Relaxed structures from a DFT study of a Si dangling bond (backed by three N) near the interface of Si3N4 on the polar faces of GaN

They can include metastable forms and reference structures, such as a clean host or a free molecule. Learned potentials proposed many of the starting structures, and made any amorphous part.

A reaction's end (Ga75H22N146Si50, net moment 1 μB), relaxed in r2SCAN:
293
Lattice="11.4786 0 0 -0.4415 11.4701 0 -0.2932 -0.2245 23.9293" pbc="T T T"
H 7.253 10.296 0.024
N 10.16 1.233 0.443
N 0.038 6.63 0.552
N 9.183 4.407 0.689
N 1.687 0.434 0.84
N 6.993 1.968 0.797
N 3.839 2.715 0.84
N 0.763 3.568 0.838
N 6.132 4.982 0.766
N 2.169 8.858 0.832
N 10.54 9.636 0.785
N 4.303 11.093 0.781
N 3.059 5.778 0.865
N 8.305 7.356 0.932
N 5.266 8.08 0.894
N 7.419 10.405 1.013
Ga 8.738 2.5 1.251
Ga 9.234 10.973 1.317
Ga 6.53 0.275 1.446
Ga 0.403 1.68 1.358
Ga 5.692 3.173 1.409
Ga 10.951 4.876 1.422
Ga 4.753 6.263 1.414
Ga 1.788 7.031 1.37
Ga 10.137 7.841 1.351
Ga 0.842 10.184 1.385
Ga 3.373 0.903 1.455
Ga 2.584 4.088 1.465
Ga 7.846 5.561 1.463
Ga 3.918 9.34 1.492
Ga 6.999 8.617 1.561
N 0.356 1.743 3.336
N 8.797 2.506 3.269
N 10.968 4.833 3.341
N 10.107 7.848 3.312
N 9.221 10.939 3.297
N 6.534 0.198 3.4
N 3.474 0.949 3.405
N 5.654 3.261 3.369
N 2.571 4.004 3.408
N 7.875 5.55 3.383
N 4.816 6.318 3.385
N 1.694 7.091 3.354
N 3.911 9.365 3.411
N 0.816 10.124 3.36
N 7.003 8.614 3.465
Ga 1.682 0.451 3.987
Ga 10.092 1.238 3.991
Ga 7.013 1.997 3.959
Ga 3.901 2.735 4.028
Ga 0.804 3.51 3.998
Ga 9.211 4.268 3.983
Ga 6.102 5.031 4.021
Ga 3.026 5.808 3.984
Ga -0.051 6.603 4.017
Ga 8.352 7.336 4.017
Ga 2.123 8.864 4.021
Ga 10.532 9.648 3.975
Ga 7.457 10.429 4.006
Ga 5.229 8.084 4.058
Ga 4.345 11.159 4.055
N 7.008 1.988 5.93
N 9.216 4.275 5.934
N 3.023 5.806 5.948
N 10.529 9.648 5.935
N 1.688 0.457 5.96
N 10.093 1.224 5.955
N 3.903 2.743 5.978
N 0.81 3.511 5.953
N 6.115 5.033 5.962
N -0.065 6.583 5.963
N 8.344 7.345 5.958
N 5.227 8.096 5.991
N 2.131 8.877 5.969
N 7.455 10.415 5.958
N 4.344 11.16 5.998
Ga 6.561 0.209 6.598
Ga 3.446 0.966 6.62
Ga 0.38 1.731 6.622
Ga 8.764 2.493 6.586
Ga 5.674 3.244 6.592
Ga 2.578 4.024 6.599
Ga 10.98 4.789 6.59
Ga 7.885 5.553 6.564
Ga 4.785 6.3 6.6
Ga 1.714 7.087 6.593
Ga 10.104 7.879 6.601
Ga 7.005 8.626 6.576
Ga 3.895 9.372 6.612
Ga 0.81 10.152 6.62
Ga 9.217 10.912 6.609
N 8.76 2.497 8.538
N 5.668 3.237 8.543
N 10.993 4.791 8.542
N 7.881 5.566 8.501
N 4.79 6.289 8.546
N 1.719 7.09 8.534
N 10.11 7.905 8.55
N 6.998 8.627 8.52
N 6.549 0.195 8.56
N 3.446 0.967 8.576
N 0.39 1.727 8.595
N 2.579 4.019 8.557
N 3.893 9.357 8.551
N 0.818 10.149 8.592
N 9.215 10.909 8.57
Ga 9.206 4.301 9.128
Ga -0.052 6.602 9.136
Ga 8.336 7.355 9.121
Ga 5.235 8.083 9.14
Ga 10.087 1.227 9.194
Ga 6.994 1.979 9.188
Ga 3.899 2.75 9.215
Ga 0.834 3.513 9.238
Ga 6.13 5.017 9.156
Ga 3.014 5.801 9.197
Ga 2.135 8.86 9.223
Ga 7.444 10.397 9.188
Ga 4.319 11.142 9.176
Ga 1.708 0.442 9.283
Ga 10.547 9.68 9.284
N 8.347 7.376 11.036
N 10.064 1.241 11.134
N 9.201 4.34 11.052
N 6.144 4.985 11.108
N 3.006 5.801 11.143
N -0.056 6.637 11.055
N 5.247 8.047 11.076
N 4.279 11.094 11.112
N 6.994 1.961 11.157
N 3.898 2.756 11.17
N 0.828 3.524 11.233
N 2.148 8.832 11.181
N 7.43 10.393 11.157
N 1.72 0.427 11.266
N 10.556 9.742 11.317
Ga 10.967 4.868 11.645
Ga 6.477 0.155 11.716
Ga 8.775 2.563 11.696
Ga 7.873 5.622 11.716
Ga 4.798 6.252 11.702
Ga 10.094 7.896 11.731
Ga 7 8.585 11.704
Ga 5.669 3.218 11.775
Ga 1.677 7.05 11.817
Ga 3.934 9.282 11.752
Ga 3.492 0.964 11.863
Ga 0.352 1.709 11.851
Ga 2.602 4.05 11.916
Ga 9.128 10.998 11.867
Ga 0.931 10.103 12.011
H 3.768 1.119 13.444
H 0.207 1.511 13.387
N 6.102 -0.01 13.548
N 8.95 2.945 13.548
N 10.81 5.198 13.576
N 8.091 5.769 13.633
N 5.013 6.099 13.598
N 10.001 7.816 13.629
N 6.985 8.274 13.593
N 1.406 7.122 13.741
N 4.063 8.677 13.747
N 2.943 4.27 13.788
N 9.024 -0.014 13.934
N 5.574 3.133 13.867
H -0.002 4.531 13.996
N 1.568 9.808 13.961
H 6.545 3.385 14.088
Si 9.171 4.568 14.067
Si 8.405 7.415 14.149
H 4.267 9.615 14.127
Si 5.498 7.603 14.196
Si 4.542 4.647 14.345
Si -0.214 6.835 14.267
H 0.462 2.635 14.448
Si 2.387 8.331 14.482
H 9.321 10.957 14.483
Si 5.593 1.322 14.574
Si 6.958 11.167 14.62
Si 8.837 1.707 14.707
N 0.562 3.379 15.143
N 7.255 1.37 15.277
Si 2.177 3.899 15.262
Si 0.89 10.583 15.256
N 1.514 0.789 15.506
N 9.26 4.335 15.73
N 10.666 10.628 15.684
N 3.358 2.72 15.841
N 4.652 0.445 15.903
N 10.097 1.826 15.908
N 5.699 7.629 15.911
N 8.47 7.859 15.855
N 6.585 10.164 15.927
N -0.394 6.789 16.018
N 4.652 4.827 16.073
Si 10.637 3.442 16.169
N 2.806 8.031 16.17
Si -0.108 0.79 16.282
Si 3.014 1.16 16.279
H 9.133 5.135 16.334
N 1.931 5.247 16.392
Si 7.039 8.579 16.446
H 7.291 4.593 16.704
H 6.819 5.169 16.776
Si 9.8 7.586 16.903
Si 4.377 7.913 16.903
N 1.288 10.016 16.9
Si 5.269 10.854 16.92
Si 4.514 3.333 16.976
H 6.404 2.053 17.058
Si 3.42 5.388 17.202
Si 0.487 5.746 17.156
Si -0.364 10.19 17.307
N 4.25 9.563 17.532
N 11.073 4.198 17.616
Si 2.512 9.155 17.606
N 5.678 2.355 17.715
N 2.588 1.34 17.928
N -0.148 0.311 18.007
N 10.3 8.911 17.95
N 9.38 6.434 18.092
N 4.056 6.684 18.1
N 6.852 0.115 18.174
N 3.477 3.993 18.195
N 7.093 8.763 18.157
H 2.047 0.597 18.345
N 0.594 6.739 18.594
H 8.728 2.13 18.657
Si 7.899 6.022 18.827
Si 2.662 2.72 18.937
Si 7.371 10.356 18.888
Si 10.048 3.885 19.046
Si 5.908 1.271 19.149
N 9.63 2.204 19.121
N 8.339 4.438 19.333
N 2.104 8.841 19.34
Si 10.357 0.684 19.422
Si 10.553 6.506 19.378
N 8.977 10.67 19.511
Si 6.507 8.105 19.719
Si 10.11 9.294 19.654
Si 4.273 6.272 19.823
Si 1.599 7.261 19.946
N 4.976 -0.071 19.952
N 1.29 3.019 19.966
N 3.807 2.295 20.122
N 10.914 4.969 20.079
N 5.422 4.898 20.167
N 2.559 5.852 20.27
N 7.505 6.869 20.314
N 9.903 7.769 20.328
N 4.893 7.916 20.268
N 6.641 9.742 20.323
N 6.396 2.472 20.365
Si 7.108 4.038 20.438
N 2.141 0.313 20.513
Si 1.115 4.646 20.611
N -0.028 9.886 20.606
Si 1.719 10.057 20.588
Si 3.775 0.734 20.798
Si 4.89 3.363 20.755
Si 4.786 9.728 20.805
N 10.985 0.935 21.137
Si 1.127 1.592 21.058
H -0.386 10.701 21.12
Si 8.713 7.388 21.505
H 0.168 8.23 21.533
N 0.708 7.366 21.572
N 3.141 9.872 21.679
Si 7.265 10.102 21.92
N 8.356 0.297 22.143
N 7.364 4.299 22.177
N 0.774 4.826 22.322
N 8.235 8.776 22.341
N 4.517 3.633 22.415
N 9.555 6.031 22.381
N 5.533 10.144 22.407
H 7.554 0.84 22.485
N 4.078 0.936 22.475
Si 9.8 1.262 22.501
N 1.674 2.297 22.54
N 10.12 3.035 22.524
H 5.494 6.117 22.565
Si -0.155 6.236 22.66
Si 8.97 4.398 22.841
Si 5.787 4.72 22.945
Si 3.428 2.402 23.048
Si 0.38 3.35 23.045
Si 4.053 10.824 22.96
H 1.934 8.63 23.739
H 10.168 9.396 23.694
H 5.012 7.911 23.804
H 7.955 7.28 23.851

A reaction's end (Ga75H22N146Si50, net moment 1 μB), relaxed in r2SCAN:
293
Lattice="11.4786 0 0 -0.4415 11.4701 0 -0.2932 -0.2245 23.9293" pbc="T T T"
H 7.243 10.303 0.024
N 10.159 1.232 0.446
N 0.032 6.629 0.546
N 9.182 4.404 0.688
N 1.685 0.433 0.842
N 6.992 1.966 0.798
N 3.838 2.714 0.841
N 0.761 3.566 0.839
N 6.131 4.981 0.766
N 2.167 8.857 0.832
N 10.538 9.636 0.783
N 4.301 11.091 0.784
N 3.057 5.777 0.865
N 8.303 7.356 0.928
N 5.264 8.079 0.894
N 7.417 10.404 1.013
Ga 8.737 2.499 1.253
Ga 10.134 7.84 1.349
Ga 9.232 10.973 1.318
Ga 6.528 0.274 1.449
Ga 0.402 1.679 1.36
Ga 5.691 3.172 1.41
Ga 10.949 4.875 1.421
Ga 4.752 6.262 1.414
Ga 1.783 7.03 1.366
Ga 0.841 10.183 1.386
Ga 3.371 0.902 1.457
Ga 2.582 4.087 1.466
Ga 7.845 5.561 1.461
Ga 3.916 9.338 1.493
Ga 6.998 8.615 1.56
N 0.355 1.742 3.338
N 8.796 2.505 3.271
N 10.967 4.833 3.341
N 10.106 7.848 3.311
N 9.22 10.938 3.298
N 6.532 0.198 3.402
N 3.473 0.949 3.406
N 5.654 3.261 3.369
N 2.57 4.003 3.408
N 7.874 5.55 3.381
N 4.814 6.317 3.384
N 1.692 7.09 3.352
N 3.909 9.365 3.412
N 0.814 10.124 3.361
N 7.002 8.613 3.463
Ga 1.681 0.451 3.989
Ga 10.091 1.238 3.992
Ga 7.012 1.997 3.961
Ga 3.9 2.735 4.029
Ga 0.802 3.51 3.999
Ga 9.21 4.268 3.983
Ga 6.101 5.03 4.021
Ga 3.024 5.808 3.983
Ga -0.052 6.603 4.016
Ga 8.351 7.336 4.017
Ga 2.121 8.863 4.021
Ga 10.53 9.648 3.976
Ga 7.456 10.428 4.007
Ga 5.229 8.084 4.058
Ga 4.343 11.158 4.056
N 7.007 1.988 5.932
N 9.215 4.275 5.934
N 3.022 5.806 5.948
N 10.528 9.648 5.936
N 1.687 0.458 5.961
N 10.092 1.224 5.956
N 3.902 2.744 5.979
N 0.809 3.511 5.954
N 6.115 5.033 5.962
N -0.066 6.583 5.963
N 8.343 7.345 5.958
N 5.226 8.096 5.992
N 2.13 8.877 5.97
N 7.454 10.415 5.959
N 4.343 11.16 6
Ga 6.56 0.21 6.6
Ga 3.445 0.966 6.622
Ga 0.379 1.732 6.624
Ga 8.763 2.493 6.587
Ga 5.673 3.244 6.593
Ga 2.577 4.024 6.6
Ga 10.979 4.789 6.591
Ga 7.884 5.554 6.564
Ga 4.784 6.3 6.6
Ga 1.712 7.087 6.594
Ga 10.103 7.879 6.601
Ga 7.004 8.626 6.577
Ga 3.894 9.372 6.612
Ga 0.808 10.152 6.621
Ga 9.216 10.912 6.61
N 8.759 2.498 8.54
N 5.668 3.238 8.544
N 10.993 4.792 8.544
N 7.881 5.566 8.502
N 4.789 6.29 8.547
N 1.718 7.09 8.535
N 6.997 8.628 8.52
N 6.548 0.196 8.561
N 3.445 0.968 8.577
N 0.389 1.728 8.597
N 2.578 4.02 8.559
N 10.109 7.906 8.551
N 3.892 9.358 8.552
N 0.817 10.15 8.592
N 9.215 10.91 8.571
Ga 9.206 4.302 9.13
Ga -0.053 6.603 9.138
Ga 8.335 7.356 9.121
Ga 5.235 8.084 9.141
Ga 10.086 1.229 9.197
Ga 6.994 1.98 9.19
Ga 3.898 2.751 9.217
Ga 0.834 3.515 9.241
Ga 6.129 5.018 9.158
Ga 3.014 5.801 9.199
Ga 2.134 8.86 9.223
Ga 7.444 10.398 9.188
Ga 4.318 11.143 9.177
Ga 1.707 0.444 9.284
Ga 10.546 9.681 9.285
N 8.346 7.378 11.036
N 10.064 1.244 11.138
N 9.2 4.341 11.054
N 6.143 4.985 11.109
N 3.007 5.803 11.145
N -0.057 6.638 11.057
N 5.247 8.048 11.077
N 4.278 11.095 11.112
N 6.994 1.962 11.159
N 3.897 2.758 11.172
N 0.83 3.527 11.238
N 2.147 8.834 11.181
N 7.431 10.395 11.157
N 1.718 0.429 11.267
N 10.556 9.744 11.318
Ga 10.965 4.869 11.649
Ga 6.477 0.155 11.716
Ga 8.774 2.566 11.701
Ga 7.872 5.624 11.716
Ga 4.799 6.253 11.704
Ga 10.094 7.898 11.733
Ga 7 8.588 11.704
Ga 5.669 3.218 11.778
Ga 1.677 7.052 11.817
Ga 3.933 9.284 11.751
Ga 3.49 0.966 11.865
Ga 0.352 1.712 11.853
Ga 2.605 4.053 11.922
Ga 9.128 11 11.868
Ga 0.93 10.105 12.012
H 3.76 1.119 13.445
H 0.208 1.519 13.39
N 6.103 -0.012 13.547
N 8.947 2.95 13.556
N 10.804 5.2 13.581
N 8.088 5.776 13.631
N 5.016 6.099 13.6
N 10 7.82 13.631
N 6.986 8.28 13.594
N 1.406 7.125 13.74
N 4.061 8.678 13.745
N 2.951 4.273 13.796
N 9.028 -0.013 13.933
N 5.576 3.129 13.865
H -0.006 4.535 14.001
N 1.568 9.812 13.961
H 6.545 3.38 14.099
Si 9.162 4.575 14.074
H 4.266 9.616 14.125
Si 8.404 7.419 14.15
Si 5.498 7.607 14.196
Si -0.214 6.837 14.266
H 0.458 2.647 14.449
Si 4.555 4.647 14.353
Si 2.386 8.333 14.483
H 9.326 10.959 14.481
Si 5.598 1.32 14.576
Si 6.96 11.163 14.617
Si 8.836 1.706 14.711
N 0.56 3.388 15.148
N 7.257 1.361 15.277
Si 2.18 3.9 15.266
Si 0.894 10.591 15.255
N 1.519 0.798 15.509
N 9.244 4.348 15.742
N 10.669 10.636 15.681
N 3.369 2.73 15.848
N 4.654 0.446 15.902
N 10.096 1.832 15.911
N 5.694 7.64 15.908
N 8.47 7.855 15.858
N 6.59 10.165 15.929
N -0.386 6.788 16.017
N 4.686 4.834 16.084
Si 10.631 3.45 16.173
N 2.804 8.034 16.171
Si -0.105 0.796 16.285
Si 3.02 1.168 16.281
H 7.102 4.054 16.289
H 9.101 5.14 16.354
N 1.945 5.248 16.397
Si 7.038 8.579 16.445
Si 9.805 7.581 16.901
Si 4.375 7.918 16.903
N 1.288 10.02 16.898
Si 5.271 10.855 16.92
Si 4.537 3.338 16.981
H 6.407 2.044 17.074
Si 3.436 5.389 17.206
Si 0.498 5.747 17.155
Si -0.363 10.19 17.303
N 4.249 9.568 17.533
N 11.079 4.198 17.618
Si 2.511 9.159 17.606
N 5.675 2.337 17.727
H 6.804 6.046 17.846
N 2.591 1.344 17.93
N 10.302 8.909 17.945
N -0.146 0.308 18.007
N 9.396 6.426 18.088
N 4.059 6.69 18.105
N 6.853 0.11 18.177
N 3.492 3.995 18.199
N 7.087 8.758 18.157
H 2.043 0.603 18.341
H 8.744 2.129 18.647
N 0.604 6.74 18.592
Si 7.925 5.982 18.797
Si 2.67 2.722 18.938
Si 7.372 10.351 18.885
N 9.641 2.196 19.123
Si 10.061 3.876 19.053
Si 5.91 1.26 19.158
N 8.353 4.416 19.336
N 2.107 8.842 19.341
Si 10.361 0.676 19.423
Si 10.565 6.503 19.375
N 8.978 10.663 19.509
Si 10.11 9.288 19.65
Si 6.503 8.115 19.724
Si 4.276 6.267 19.828
Si 1.605 7.26 19.946
N 4.975 -0.076 19.958
N 1.295 3.019 19.967
N 3.809 2.293 20.126
N 10.925 4.968 20.078
N 5.427 4.892 20.169
N 2.564 5.851 20.276
N 7.5 6.851 20.252
N 9.899 7.762 20.321
N 4.894 7.913 20.277
N 6.639 9.745 20.322
N 6.399 2.463 20.372
Si 7.115 4.027 20.439
N 2.141 0.311 20.512
Si 1.123 4.645 20.615
N -0.029 9.881 20.604
Si 1.717 10.056 20.589
Si 3.774 0.732 20.801
Si 4.895 3.359 20.758
Si 4.78 9.727 20.809
N 10.987 0.929 21.139
Si 1.128 1.591 21.058
H -0.388 10.695 21.119
Si 8.694 7.364 21.475
H 0.164 8.226 21.526
N 0.704 7.361 21.567
N 3.136 9.868 21.683
Si 7.26 10.087 21.921
N 8.362 0.279 22.151
N 7.363 4.295 22.177
N 0.773 4.824 22.325
N 8.206 8.739 22.325
N 4.517 3.631 22.417
N 9.547 6.02 22.367
N 5.529 10.139 22.41
H 7.562 0.817 22.506
N 4.077 0.933 22.477
Si 9.802 1.254 22.503
N 1.674 2.295 22.541
N 10.12 3.029 22.523
H 5.496 6.116 22.565
Si -0.163 6.233 22.653
Si 8.968 4.391 22.84
Si 5.787 4.718 22.945
Si 3.427 2.401 23.049
Si 0.38 3.347 23.046
Si 4.05 10.821 22.964
H 1.932 8.631 23.739
H 10.173 9.395 23.691
H 7.956 7.286 23.847
H 5.009 7.91 23.804

A reaction's end (Ga75H22N146Si50, net moment 1 μB), relaxed in HSE06:
293
Lattice="11.4786 0 0 -0.4415 11.4701 0 -0.2932 -0.2245 23.9293" pbc="T T T"
H 7.255 10.293 0.024
N 10.162 1.233 0.444
N 0.035 6.631 0.545
N 9.185 4.407 0.685
N 6.995 1.967 0.817
N 3.84 2.716 0.837
N 0.764 3.568 0.834
N 6.133 4.982 0.763
N 2.169 8.859 0.839
N 10.54 9.637 0.793
N 4.306 11.089 0.775
N 1.687 0.434 0.86
N 3.058 5.778 0.885
N 8.307 7.358 0.934
N 5.268 8.08 0.901
N 7.419 10.403 1.012
Ga 8.741 2.501 1.253
Ga 9.233 10.973 1.32
Ga 6.532 0.271 1.448
Ga 0.404 1.683 1.359
Ga 5.692 3.174 1.409
Ga 10.953 4.877 1.416
Ga 4.755 6.263 1.418
Ga 1.784 7.032 1.371
Ga 10.137 7.841 1.355
Ga 0.842 10.184 1.394
Ga 3.378 0.903 1.453
Ga 2.584 4.084 1.466
Ga 7.847 5.562 1.46
Ga 3.919 9.34 1.494
Ga 7.001 8.616 1.566
N 0.355 1.743 3.338
N 8.799 2.506 3.271
N 10.968 4.833 3.337
N 10.107 7.847 3.316
N 9.221 10.939 3.301
N 6.534 0.195 3.402
N 3.478 0.948 3.405
N 5.655 3.262 3.37
N 2.57 4.001 3.409
N 7.876 5.55 3.38
N 4.818 6.317 3.388
N 1.693 7.091 3.356
N 3.911 9.365 3.414
N 0.816 10.123 3.367
N 7.004 8.613 3.469
Ga 1.684 0.452 3.984
Ga 10.092 1.238 3.993
Ga 7.014 1.996 3.955
Ga 3.902 2.734 4.028
Ga 0.803 3.51 3.998
Ga 9.213 4.268 3.982
Ga 6.104 5.03 4.022
Ga 3.026 5.806 3.98
Ga -0.051 6.601 4.018
Ga 8.353 7.334 4.019
Ga 2.123 8.863 4.024
Ga 10.531 9.648 3.978
Ga 7.457 10.428 4.009
Ga 5.23 8.084 4.06
Ga 4.346 11.158 4.057
N 7.008 1.986 5.929
N 9.216 4.274 5.934
N 3.023 5.804 5.947
N 10.529 9.647 5.938
N 1.689 0.457 5.959
N 10.093 1.223 5.957
N 3.903 2.742 5.978
N 0.809 3.51 5.954
N 6.116 5.032 5.963
N -0.066 6.582 5.964
N 8.344 7.343 5.96
N 5.228 8.095 5.994
N 2.131 8.875 5.972
N 7.455 10.414 5.961
N 4.344 11.159 6
Ga 6.561 0.208 6.599
Ga 3.447 0.964 6.62
Ga 0.381 1.73 6.62
Ga 8.763 2.492 6.584
Ga 5.675 3.242 6.591
Ga 2.578 4.023 6.597
Ga 10.98 4.788 6.591
Ga 7.885 5.552 6.565
Ga 4.785 6.299 6.599
Ga 1.714 7.084 6.593
Ga 10.104 7.877 6.602
Ga 7.005 8.624 6.578
Ga 3.896 9.37 6.613
Ga 0.81 10.151 6.619
Ga 9.216 10.911 6.611
N 8.759 2.496 8.538
N 5.668 3.235 8.543
N 10.992 4.79 8.542
N 7.881 5.564 8.502
N 4.789 6.287 8.547
N 1.718 7.087 8.535
N 6.997 8.626 8.523
N 6.549 0.193 8.561
N 3.447 0.964 8.576
N 0.389 1.725 8.593
N 2.579 4.018 8.556
N 10.109 7.903 8.551
N 3.893 9.355 8.553
N 0.817 10.146 8.59
N 9.214 10.907 8.572
Ga 9.206 4.299 9.128
Ga -0.053 6.6 9.137
Ga 8.335 7.353 9.122
Ga 5.235 8.08 9.141
Ga 10.087 1.226 9.192
Ga 6.993 1.978 9.188
Ga 3.898 2.748 9.213
Ga 0.835 3.512 9.235
Ga 6.129 5.015 9.157
Ga 3.014 5.799 9.198
Ga 2.134 8.857 9.221
Ga 7.443 10.396 9.19
Ga 4.32 11.139 9.177
Ga 1.708 0.44 9.278
Ga 10.547 9.677 9.283
N 8.345 7.374 11.037
N 10.063 1.24 11.132
N 9.201 4.337 11.053
N 6.143 4.98 11.109
N 3.006 5.801 11.144
N -0.058 6.634 11.056
N 5.247 8.043 11.078
N 4.281 11.088 11.114
N 6.993 1.96 11.156
N 3.897 2.754 11.168
N 0.83 3.524 11.229
N 2.147 8.83 11.18
N 7.429 10.391 11.161
N 1.718 0.423 11.258
N 10.554 9.739 11.318
Ga 10.966 4.865 11.645
Ga 6.477 0.155 11.718
Ga 8.774 2.561 11.696
Ga 7.873 5.619 11.716
Ga 4.799 6.247 11.704
Ga 10.091 7.892 11.732
Ga 6.999 8.581 11.706
Ga 3.932 9.277 11.748
Ga 0.354 1.708 11.841
Ga 5.666 3.214 11.774
Ga 1.675 7.049 11.817
Ga 3.49 0.959 11.858
Ga 2.603 4.048 11.914
Ga 9.128 10.997 11.861
Ga 0.929 10.102 12.006
H 3.743 1.11 13.442
H 0.214 1.511 13.384
N 8.95 2.944 13.548
N 6.107 0.01 13.553
N 10.812 5.194 13.577
N 8.094 5.764 13.631
N 5.016 6.088 13.601
N 9.995 7.808 13.629
N 6.982 8.264 13.595
N 1.398 7.127 13.741
N 4.059 8.669 13.745
N 2.941 4.271 13.791
N 9.024 -0.006 13.941
N 5.571 3.126 13.875
H -0.004 4.529 14.001
N 1.565 9.808 13.961
H 6.539 3.384 14.093
Si 9.175 4.566 14.064
H 4.266 9.602 14.128
Si 8.401 7.405 14.151
Si 5.495 7.595 14.196
Si -0.22 6.831 14.265
Si 4.537 4.64 14.35
H 0.47 2.634 14.461
Si 2.382 8.332 14.482
H 9.32 10.968 14.489
Si 5.606 1.334 14.586
Si 6.959 11.178 14.626
Si 8.844 1.71 14.711
N 0.567 3.381 15.15
N 7.262 1.374 15.287
Si 2.179 3.907 15.268
Si 0.895 10.585 15.258
N 1.521 0.791 15.511
N 9.261 4.332 15.726
N 10.673 10.636 15.683
N 3.36 2.728 15.841
N 4.658 0.459 15.904
N 10.107 1.829 15.907
N 5.696 7.632 15.909
N 8.466 7.854 15.856
N 6.584 10.167 15.926
N -0.4 6.785 16.016
N 4.647 4.829 16.078
Si 10.64 3.446 16.167
N 2.805 8.034 16.171
Si -0.098 0.794 16.283
Si 3.019 1.168 16.281
H 9.132 5.131 16.329
N 1.927 5.25 16.399
Si 7.035 8.582 16.44
H 7.297 4.559 16.753
H 6.806 5.123 16.78
Si 9.799 7.584 16.901
Si 4.377 7.918 16.901
N 1.288 10.018 16.898
Si 5.27 10.86 16.919
Si 4.509 3.336 16.981
H 6.391 2.043 17.061
Si 3.416 5.392 17.205
Si 0.478 5.747 17.157
Si -0.363 10.193 17.305
N 4.246 9.568 17.522
N 11.067 4.207 17.615
Si 2.512 9.155 17.599
N 5.666 2.349 17.715
N 2.587 1.35 17.926
N 10.298 8.912 17.943
N -0.145 0.312 18.005
N 9.385 6.433 18.093
N 4.053 6.691 18.099
N 6.84 0.119 18.174
N 3.481 4 18.202
N 7.088 8.769 18.154
H 2.044 0.608 18.34
N 0.593 6.744 18.589
H 8.727 2.141 18.688
Si 7.906 6.025 18.829
Si 2.668 2.722 18.942
Si 7.366 10.362 18.881
Si 10.052 3.894 19.045
Si 5.894 1.277 19.149
N 9.642 2.212 19.12
N 8.345 4.444 19.34
N 2.108 8.841 19.333
Si 10.362 0.688 19.42
Si 10.556 6.512 19.38
N 8.976 10.676 19.5
Si 10.107 9.3 19.642
Si 6.507 8.111 19.714
Si 4.274 6.277 19.818
Si 1.597 7.262 19.937
N 4.979 -0.07 19.953
N 1.299 3.027 19.97
N 3.817 2.287 20.118
N 10.921 4.976 20.077
N 5.422 4.903 20.176
N 2.559 5.858 20.266
N 7.504 6.872 20.308
N 9.899 7.777 20.324
N 4.895 7.922 20.262
N 6.642 9.746 20.318
N 6.396 2.483 20.358
Si 7.104 4.051 20.438
N 2.14 0.317 20.506
Si 1.121 4.656 20.609
N -0.025 9.891 20.587
Si 1.721 10.06 20.574
Si 3.774 0.726 20.801
Si 4.893 3.362 20.755
Si 4.789 9.736 20.798
N 10.99 0.937 21.137
Si 1.131 1.599 21.054
H -0.381 10.705 21.102
Si 8.709 7.391 21.498
H 0.153 8.221 21.504
N 0.698 7.362 21.553
N 3.145 9.886 21.665
Si 7.268 10.101 21.914
N 8.366 0.291 22.146
N 7.364 4.301 22.176
N 0.774 4.828 22.32
N 8.227 8.771 22.338
N 4.519 3.629 22.413
N 9.552 6.032 22.374
N 5.535 10.147 22.398
H 7.562 0.837 22.47
N 4.075 0.935 22.475
Si 9.806 1.26 22.504
N 1.676 2.3 22.538
N 10.122 3.034 22.526
H 5.487 6.113 22.564
Si -0.161 6.234 22.649
Si 8.971 4.398 22.84
Si 5.787 4.717 22.941
Si 3.428 2.402 23.045
Si 0.38 3.351 23.042
Si 4.057 10.825 22.954
H 1.93 8.634 23.748
H 10.17 9.396 23.704
H 5.015 7.909 23.813
H 7.962 7.288 23.855
